Relaxed structures: I4/mmm Rb2HgO2(001) on Fm-3m CaS(100)

5 cells of Rb2HgO2(001) on 5 of CaS(100), with [210] along [01-3]; the film is strained by −1.7% and −1.7% in the plane and +1.0% along its normal. The learned potential PET-MAD placed the film on the substrate, for up to three pairs of terminations. DFT then relaxed up to 6 Å on each side of the interface, with the rest of the substrate held and the rest of the film rigid, and the same atoms of each slab alone.

The interface (35 Ca, 15 Hg, 30 O, 30 Rb and 35 S atoms), relaxed in r2SCAN+rVV10:
145
Lattice="4.0193 8.0386 0 -8.0386 4.0193 0 0 0 53.76" pbc="T T F"
S -2.006 2.008 7.091
S -6.026 6.027 7.091
S -2.006 6.027 7.091
S 2.013 6.027 7.091
S -2.006 10.046 7.091
Ca -4.016 4.017 7.172
Ca 0.003 4.017 7.172
Ca -4.016 8.036 7.172
Ca 0.003 8.036 7.172
Ca -4.016 12.055 7.172
Ca -2.007 2.009 9.931
Ca -6.027 6.028 9.931
Ca -2.007 6.028 9.931
Ca 2.012 6.028 9.931
Ca -2.007 10.047 9.931
S 0 -0.001 9.966
S -4.019 4.019 9.966
S 0 4.019 9.966
S -4.019 8.038 9.966
S 0 8.038 9.966
Ca 0 0 12.789
S -2.01 2.01 12.789
Ca -4.019 4.019 12.789
Ca 0 4.019 12.789
S -6.029 6.029 12.789
S -2.01 6.029 12.789
S 2.01 6.029 12.789
Ca -4.019 8.039 12.789
Ca 0 8.039 12.789
S -2.01 10.048 12.789
S 0 0 15.631
Ca -2.01 2.01 15.631
S -4.019 4.019 15.631
S 0 4.019 15.631
Ca -6.029 6.029 15.631
Ca -2.01 6.029 15.631
Ca 2.01 6.029 15.631
S -4.019 8.039 15.631
S 0 8.039 15.631
Ca -2.01 10.048 15.631
Ca 0 0 18.473
S -2.01 2.01 18.473
Ca -4.019 4.019 18.473
Ca 0 4.019 18.473
S -6.029 6.029 18.473
S -2.01 6.029 18.473
S 2.01 6.029 18.473
Ca -4.019 8.039 18.473
Ca 0 8.039 18.473
S -2.01 10.048 18.473
Ca -1.972 2.049 21.339
S -4.029 4.029 21.283
S 0 4.02 21.32
Ca -1.97 5.992 21.339
Ca 1.972 5.991 21.338
Ca -6.067 6.067 21.338
S -4.009 8.031 21.283
S 0.009 8.049 21.283
S 4.011 8.029 21.283
Ca -2.009 10.049 21.277
Ca -4.029 4.021 23.992
Ca -4.008 8.039 23.991
Ca 0.001 8.05 23.992
Ca -4.019 12.048 23.991
S -2.009 10.049 24.129
S -2.024 1.995 24.232
S -6.012 6.015 24.231
S -2.025 6.045 24.232
S 2.026 6.046 24.231
Ca 0.003 4.02 24.836
O 0.007 4.02 27.082
Rb -0.459 1.081 27.321
Rb -2.93 4.487 27.322
Rb 0.478 6.957 27.323
Rb -5.091 7.569 27.322
Rb -2 10.048 27.481
O -3.163 1.693 27.938
O -5.703 4.866 27.937
O -2.317 7.193 27.937
O -4.855 10.366 27.937
Hg 0.007 4.016 29.111
Hg -3.19 1.632 29.89
Hg -5.647 4.838 29.889
Hg -2.377 7.213 29.889
Hg -4.834 10.42 29.889
O 0.006 4.013 31.069
O -5.6 4.823 31.858
O 3.214 6.446 31.858
O -2.428 7.221 31.858
O 0.816 9.618 31.858
Rb -0.396 1.2 32.2
Rb -2.808 4.415 32.2
Rb 0.408 6.827 32.2
Rb -5.219 7.631 32.2
Rb -2.004 10.042 32.2
Rb 0.005 4.014 34.55
Rb -5.622 4.818 34.55
Rb -2.407 7.229 34.55
Rb 0.809 9.641 34.55
Rb -4.818 10.444 34.55
O -0.398 1.198 34.994
O -2.809 4.414 34.994
O 0.406 6.825 34.994
O -5.221 7.629 34.994
O -2.005 10.041 34.994
Hg -0.398 1.198 36.978
Hg -2.81 4.414 36.978
Hg 0.406 6.825 36.978
Hg -5.221 7.629 36.978
Hg -2.006 10.041 36.978
O -0.397 1.198 38.963
O -2.809 4.413 38.963
O 0.407 6.825 38.963
O -5.22 7.629 38.963
O -2.005 10.04 38.963
Rb 0.006 4.013 39.405
Rb -5.621 4.817 39.405
Rb -2.406 7.229 39.405
Rb 0.81 9.641 39.405
Rb -4.817 10.444 39.405
Rb -0.397 1.2 41.754
Rb -2.808 4.416 41.754
Rb 0.407 6.827 41.754
Rb -5.22 7.631 41.754
Rb -2.005 10.043 41.754
O 0.004 4.012 42.198
O -5.623 4.816 42.198
O -2.407 7.227 42.198
O 0.808 9.639 42.198
O -4.819 10.443 42.198
Hg 0.006 4.014 44.167
Hg -5.621 4.818 44.167
Hg -2.405 7.23 44.167
Hg 0.81 9.642 44.167
Hg -4.817 10.445 44.167
O -3.204 1.604 46.136
O 0.011 4.016 46.136
O -5.616 4.82 46.136
O -2.4 7.231 46.136
O -4.812 10.447 46.136
Rb -0.392 1.203 46.67
Rb -2.803 4.418 46.67
Rb 0.412 6.83 46.67
Rb -5.215 7.634 46.67
Rb -1.999 10.046 46.67

The strained slab of I4/mmm Rb2HgO2(001) alone (15 Hg, 30 O and 30 Rb atoms), relaxed in r2SCAN+rVV10:
75
Lattice="4.0193 8.0386 0 -8.0386 4.0193 0 0 0 33.6" pbc="T T F"
Rb -0.392 1.202 7.161
Rb -2.804 4.418 7.161
Rb 0.411 6.829 7.161
Rb -5.216 7.633 7.161
Rb -2 10.045 7.161
O -3.206 1.605 7.638
O 0.01 4.016 7.638
O -5.617 4.82 7.638
O -2.402 7.232 7.638
O -4.813 10.447 7.638
Hg 0.007 4.014 9.606
Hg -5.619 4.818 9.606
Hg -2.404 7.229 9.606
Hg 0.811 9.641 9.606
Hg -4.816 10.445 9.606
O 0.005 4.012 11.573
O -5.622 4.816 11.573
O -2.406 7.227 11.573
O 0.809 9.639 11.573
O -4.818 10.443 11.573
Rb -0.396 1.199 12.027
Rb -2.807 4.415 12.027
Rb 0.408 6.826 12.027
Rb -5.219 7.63 12.027
Rb -2.003 10.041 12.027
Rb 0.005 4.013 14.376
Rb -5.621 4.817 14.376
Rb -2.406 7.228 14.376
Rb 0.809 9.64 14.376
Rb -4.818 10.444 14.376
O -0.397 1.197 14.821
O -2.809 4.413 14.821
O 0.407 6.824 14.821
O -5.22 7.628 14.821
O -2.005 10.04 14.821
Hg -0.398 1.197 16.805
Hg -2.809 4.413 16.805
Hg 0.406 6.824 16.805
Hg -5.221 7.628 16.805
Hg -2.006 10.04 16.805
O -0.397 1.197 18.79
O -2.808 4.412 18.79
O 0.407 6.824 18.79
O -5.22 7.628 18.79
O -2.005 10.039 18.79
Rb 0.006 4.013 19.232
Rb -5.621 4.816 19.232
Rb -2.405 7.228 19.232
Rb 0.81 9.64 19.232
Rb -4.817 10.443 19.232
Rb -0.396 1.199 21.581
Rb -2.808 4.415 21.581
Rb 0.407 6.826 21.581
Rb -5.22 7.63 21.581
Rb -2.004 10.042 21.581
O 0.005 4.011 22.025
O -5.622 4.815 22.025
O -2.407 7.226 22.025
O 0.809 9.638 22.025
O -4.818 10.442 22.025
Hg 0.007 4.014 23.993
Hg -5.62 4.817 23.993
Hg -2.405 7.229 23.993
Hg 0.81 9.641 23.993
Hg -4.817 10.444 23.993
O -3.204 1.603 25.963
O 0.012 4.015 25.963
O -5.615 4.819 25.963
O -2.4 7.231 25.963
O -4.811 10.446 25.963
Rb -0.391 1.202 26.497
Rb -2.803 4.418 26.497
Rb 0.413 6.829 26.497
Rb -5.215 7.633 26.497
Rb -1.999 10.045 26.497
